Relaxed crystal structures

La3LuO6 (P-6m2), relaxed in r2SCAN:
{"group": "P-6m2", "cell": {"a": 3.846, "c": 13.713}, "sites": [["La", "1a", 0, 0, 0], ["La", "2h", "1/3", "2/3", 0.2605], ["Lu", "1f", "2/3", "1/3", 0.5], ["O", "1b", 0, 0, 0.5], ["O", "1e", "2/3", "1/3", 0], ["O", "2g", 0, 0, 0.1796], ["O", "2i", "2/3", "1/3", 0.3396]]}

La3LuO6 (Ia-3), relaxed in r2SCAN:
{"group": "Ia-3", "cell": {"a": 11.128}, "sites": [["Lu", "8b", 0.25, 0.25, 0.25], ["La", "24d", 0.9677, 0, 0.25], ["O", "48e", 0.3827, 0.1569, 0.3759]]}

La3LuO6 (P21/c), relaxed in r2SCAN:
{"group": "P2_1/n", "cell": {"a": 5.934, "b": 6.175, "c": 8.703, "beta": 89.68}, "sites": [["Lu", "2c", 0, 0.5, 0], ["La", "2b", 0.5, 0, 0], ["La", "4e", 0.9836, 0.0483, 0.2543], ["O", "4e", 0.1391, 0.4278, 0.2364], ["O", "4e", 0.6975, 0.3191, 0.0672], ["O", "4e", 0.1791, 0.2023, 0.9188]]}

La3LuO6 (C2/m), relaxed in r2SCAN:
{"group": "I2/m", "cell": {"a": 14.038, "b": 3.674, "c": 13.791, "beta": 116.64}, "sites": [["Lu", "4i", 0.3716, 0, 0.6117], ["La", "4i", 0.8632, 0, 0.8709], ["La", "4i", 0.634, 0, 0.9024], ["La", "4i", 0.1233, 0, 0.6466], ["O", "4i", 0.7546, 0, 0.1303], ["O", "4i", 0.2744, 0, 0.4382], ["O", "4i", 0.6549, 0, 0.7409], ["O", "4i", 0.0692, 0, 0.4575], ["O", "4i", 0.9465, 0, 0.0814], ["O", "4i", 0.4369, 0, 0.7877]]}

La3LuO6 (R-3), relaxed in r2SCAN:
{"group": "R-3", "cell": {"a": 10.101, "c": 11.671}, "sites": [["Lu", "3a", 0, 0, 0], ["Lu", "3b", 0, 0, 0.5], ["La", "18f", 0.0392, 0.2663, 0.2075], ["O", "18f", 0.0307, 0.2089, 0.4055], ["O", "18f", 0.1838, 0.1566, 0.1193]]}

La3LuO6 (R3), relaxed in r2SCAN:
{"group": "R3", "cell": {"a": 6.09, "c": 15.332}, "sites": [["Lu", "3a", 0, 0, 0.353], ["La", "3a", 0, 0, 0.1308], ["La", "3a", 0, 0, 0.6336], ["La", "3a", 0, 0, 0.8609], ["O", "9b", 0.2822, 0.0104, 0.2533], ["O", "9b", 0.7184, 0.0338, 0.7492]]}
